Relaxed surfaces of MnRb3Cr4Sb2O14 (P-1)

Miller indices refer to the conventional cell with roughly a = 8.0 Å, b = 8.1 Å, c = 7.0 Å, alpha = 94.4°, beta = 74.4°, gamma = 120.6°. A slab's termination, or an adsorbate's site, needn't be the most stable one. Unless it was free, the lattice is the bulk crystal's, which may come from another functional.

A (001) slab (16 Cr, 4 Mn, 56 O, 12 Rb and 8 Sb atoms), relaxed in r2SCAN:
96
Lattice="8.004 0 0 -0.096 13.6978 0 0 0 29.5322" pbc="T T F"
Rb 6.918 7.944 8.283
Rb 1.82 4.119 8.381
Rb 5.109 12.714 8.364
O 5.845 6.412 10.23
O 1.788 13.251 10.223
O 1.09 10.305 10.332
O 4.592 0.526 10.436
O 7.364 1.504 10.445
O 2.278 2.524 10.392
O 5.142 3.459 10.359
O 0.019 4.428 10.381
O 2.807 5.494 10.449
O 0.512 7.393 10.388
O 3.33 8.353 10.42
O 6.235 9.35 10.38
O 3.993 11.301 10.408
O 6.731 12.362 10.482
Sb 6.296 4.832 11.305
Sb 2.241 11.688 11.293
Cr 2.821 0.896 11.354
Cr 0.64 2.785 11.408
Cr 3.336 3.845 11.395
Mn 3.956 6.751 11.373
Cr 6.776 7.748 11.42
Sb 1.629 8.656 11.413
Cr 4.595 9.637 11.377
Cr 7.279 10.695 11.364
Mn -0.083 13.597 11.362
Sb 5.675 1.807 11.457
Cr 1.138 5.732 11.458
Cr 5.092 12.576 11.551
O 1.138 1.128 12.327
O 4.601 5.142 12.314
O 5.077 7.985 12.336
O 0.539 11.976 12.304
O 3.969 2.217 12.418
O 6.823 3.185 12.416
O 1.697 4.116 12.42
O 7.379 6.073 12.388
O 7.937 9.064 12.405
O 2.767 10.028 12.389
O 5.66 10.928 12.445
O 3.307 12.924 12.406
O 2.094 7.116 12.545
O 6.145 0.285 12.62
Rb 3.523 4.177 14.719
Rb 7.636 10.886 14.714
Rb 4.206 0.187 14.827
Rb 7.803 1.876 14.769
Rb 0.312 6.906 14.821
Rb 4.043 9.185 14.773
O 5.702 10.776 16.921
O 1.75 3.945 16.996
O 6.189 0.133 17.096
O 3.912 1.997 17.136
O 2.148 6.945 17.12
O 5.026 7.876 17.125
O 7.879 8.844 17.122
O 0.442 11.836 17.134
O 1.078 1.033 17.152
O 6.771 3.075 17.205
O 4.47 4.988 17.153
O 7.248 5.919 17.226
O 2.707 9.933 17.214
O 3.21 12.783 17.237
Cr 6.661 12.183 17.989
Sb 2.215 2.405 18.129
Cr 5.073 3.313 18.121
Cr 2.707 5.329 18.083
Cr 0.509 7.217 18.145
Cr 3.205 8.276 18.132
Sb 6.174 9.254 18.084
Cr 4.57 0.366 18.177
Cr 7.254 1.423 18.165
Mn 7.893 4.31 18.167
Sb 5.554 6.229 18.236
Cr 1.025 10.165 18.187
Mn 3.832 11.161 18.178
Sb 1.508 13.071 18.248
O 0.515 2.708 19.121
O 1.038 5.567 19.091
O 1.566 8.537 19.148
O 4.485 9.557 19.096
O 7.257 10.535 19.104
O 5.022 12.397 19.059
O 7.76 13.458 19.133
O 2.755 0.756 19.209
O 5.614 1.711 19.161
O 3.332 3.669 19.153
O 3.826 6.632 19.16
O 6.707 7.602 19.181
O 6.005 4.649 19.311
O 1.962 11.507 19.318
Rb 2.024 6.943 21.16
Rb 6.644 12.043 21.177
Rb 4.931 3.118 21.259

A (001) slab (16 Cr, 4 Mn, 56 O, 12 Rb and 8 Sb atoms), relaxed in r2SCAN:
96
Lattice="8.004 0 0 -0.096 13.6978 0 0 0 29.4227" pbc="T T F"
Rb 1.014 1.265 8.32
Rb 4.267 5.218 8.276
Rb 4.655 9.935 8.252
O 5.787 6.447 10.165
O 1.772 13.33 10.19
O 4.578 0.628 10.341
O 2.273 2.604 10.32
O 5.144 3.561 10.29
O 0.011 4.498 10.35
O 0.539 7.467 10.306
O 6.201 9.461 10.319
O 1.122 10.411 10.269
O 7.388 1.597 10.39
O 2.851 5.597 10.42
O 3.369 8.459 10.361
O 3.975 11.35 10.361
O 6.784 12.462 10.418
Cr 2.835 0.981 11.311
Cr 3.324 3.924 11.344
Sb 6.313 4.918 11.29
Cr 6.789 7.836 11.252
Sb 1.627 8.738 11.323
Cr 7.285 10.784 11.289
Sb 2.247 11.764 11.271
Sb 5.669 1.883 11.365
Cr 0.646 2.889 11.36
Cr 1.144 5.823 11.358
Mn 3.968 6.837 11.395
Cr 4.605 9.729 11.406
Cr 5.105 12.671 11.386
Mn 7.903 13.664 11.395
O 1.148 1.218 12.292
O 4.612 5.194 12.305
O 7.398 6.19 12.305
O 5.121 8.057 12.294
O 7.926 9.137 12.298
O 0.553 12.037 12.286
O 3.335 13.014 12.326
O 3.973 2.297 12.35
O 6.811 3.247 12.364
O 1.701 4.209 12.37
O 2.761 10.094 12.359
O 5.676 11.054 12.373
O 6.155 0.362 12.514
O 2.118 7.215 12.476
Rb 7.951 2.086 14.706
Rb 3.554 4.08 14.689
Rb 0.289 6.969 14.74
Rb 3.883 8.948 14.721
Rb 7.529 10.924 14.657
Rb 4.319 0.128 14.772
O 5.694 10.698 16.915
O 1.727 3.844 16.954
O 6.174 0.006 17.055
O 1.084 0.966 17.071
O 3.923 1.923 17.13
O 6.729 3.002 17.134
O 4.452 4.87 17.123
O 7.237 5.866 17.124
O 2.145 6.851 17.058
O 5.039 7.812 17.065
O 7.876 8.762 17.078
O 2.698 9.841 17.137
O 0.415 11.743 17.102
O 3.196 12.72 17.143
Cr 7.245 1.331 18.023
Mn 7.882 4.223 18.033
Mn 3.851 11.093 18.033
Cr 6.649 12.086 18.042
Cr 4.564 0.276 18.139
Sb 2.219 2.321 18.106
Cr 2.702 5.236 18.071
Sb 5.537 6.141 18.139
Cr 0.522 7.136 18.085
Cr 3.2 8.171 18.069
Sb 6.181 9.176 18.064
Cr 1.01 10.078 18.118
Cr 5.06 3.223 18.176
Sb 1.503 12.993 18.157
O 0.995 5.462 19.008
O 4.462 9.462 19.039
O 4.97 12.295 19.011
O 5.648 1.598 19.11
O 0.477 2.6 19.069
O 3.307 3.592 19.123
O 3.835 6.561 19.079
O 6.706 7.498 19.139
O 1.572 8.455 19.109
O 7.272 10.431 19.087
O 7.779 13.407 19.068
O 2.725 0.648 19.159
O 1.978 11.427 19.238
O 6.063 4.612 19.263
Rb 2.831 9.795 21.109
Rb 7.188 1.117 21.177
Rb 7.584 5.838 21.152
